Relaxed surfaces of CaTaN2 (R-3m)

Miller indices refer to the conventional cell with roughly a = 3.1 Å, c = 16.6 Å. A slab's termination, or an adsorbate's site, needn't be the most stable one. Unless it was free, the lattice is the bulk crystal's, which may come from another functional.

A (10-14) slab with CO added as an adsorbate (CCa8N16OTa8), relaxed in RPBE with the first 16 atoms held:
34
Lattice="6.3935 0 0 0 6.7194 0 0 0 22.1915" pbc="T T F"
Ca 1.598 2.117 6.232
Ca 4.795 2.117 6.232
N 0 4.125 6.296
N 3.197 4.125 6.296
N 0 0.248 6.421
N 3.197 0.248 6.421
Ta 1.598 5.517 6.612
Ta 4.795 5.517 6.612
N 1.598 5.53 8.572
N 4.795 5.53 8.572
N 1.598 1.868 8.678
N 4.795 1.868 8.678
Ca 0 3.614 8.716
Ca 3.197 3.614 8.716
Ta 0 0.424 8.781
Ta 3.197 0.424 8.781
Ta 1.627 1.737 10.914
Ta 4.794 1.723 10.879
N 0.008 0.299 11.019
N 3.207 0.283 11.024
Ca 1.611 5.256 10.999
Ca 4.793 5.255 10.999
N 0.008 3.333 11.089
N 3.196 3.331 11.135
Ta 6.339 3.283 13.032
Ta 3.301 3.272 13.169
N 1.596 1.915 13.259
N 4.813 1.87 13.294
N 4.848 4.717 13.35
N 1.477 4.857 13.338
Ca 0.009 0.055 13.586
Ca 3.204 0.108 13.563
C 2.197 4.65 14.509
O 2.227 5.564 15.403

A (10-14) slab with CO added as an adsorbate (CCa8N16OTa8), relaxed in RPBE with the first 16 atoms held:
34
Lattice="6.3935 0 0 0 6.7194 0 0 0 22.1915" pbc="T T F"
Ca 1.598 2.117 6.232
Ca 4.795 2.117 6.232
N 0 4.125 6.296
N 3.197 4.125 6.296
N 0 0.248 6.421
N 3.197 0.248 6.421
Ta 1.598 5.517 6.612
Ta 4.795 5.517 6.612
N 1.598 5.53 8.572
N 4.795 5.53 8.572
N 1.598 1.868 8.678
N 4.795 1.868 8.678
Ca 0 3.614 8.716
Ca 3.197 3.614 8.716
Ta 0 0.424 8.781
Ta 3.197 0.424 8.781
Ta 1.59 1.748 10.943
Ta 4.785 1.749 10.882
N 3.195 0.285 11.004
N 6.387 0.288 11.004
Ca 1.592 5.24 10.994
Ca 4.789 5.237 10.982
N 3.191 3.336 11.144
N 6.392 3.338 11.134
N 1.635 1.858 13.16
Ta 3.249 3.247 13.159
Ta 6.234 3.343 13.159
N 4.785 1.879 13.315
Ca 0.005 0.093 13.435
N 4.821 4.759 13.35
N 1.613 4.969 13.36
Ca 3.244 0.035 13.476
C 1.406 4.18 14.463
O 2.452 3.846 15.184

A (10-14) slab with CO added as an adsorbate (CCa8N16OTa8), relaxed in RPBE with the first 16 atoms held:
34
Lattice="6.3935 0 0 0 6.7194 0 0 0 22.1915" pbc="T T F"
Ca 1.598 2.117 6.232
Ca 4.795 2.117 6.232
N 0 4.125 6.296
N 3.197 4.125 6.296
N 0 0.248 6.421
N 3.197 0.248 6.421
Ta 1.598 5.517 6.612
Ta 4.795 5.517 6.612
N 1.598 5.53 8.572
N 4.795 5.53 8.572
N 1.598 1.868 8.678
N 4.795 1.868 8.678
Ca 0 3.614 8.716
Ca 3.197 3.614 8.716
Ta 0 0.424 8.781
Ta 3.197 0.424 8.781
Ta 1.575 1.762 10.926
Ta 4.818 1.761 10.927
N 0 0.297 11.02
N 3.197 0.306 10.983
Ca 1.585 5.246 10.987
Ca 4.808 5.246 10.987
N 0 3.344 11.102
N 3.197 3.357 11.111
Ta 3.198 3.386 13.077
N 1.612 1.901 13.24
N 4.777 1.901 13.238
Ta 0.004 3.35 13.167
Ca 3.194 0.05 13.436
N 1.627 4.777 13.38
N 4.76 4.778 13.381
Ca 6.391 0.041 13.468
C 6.373 3.368 15.465
O 6.344 3.39 16.623
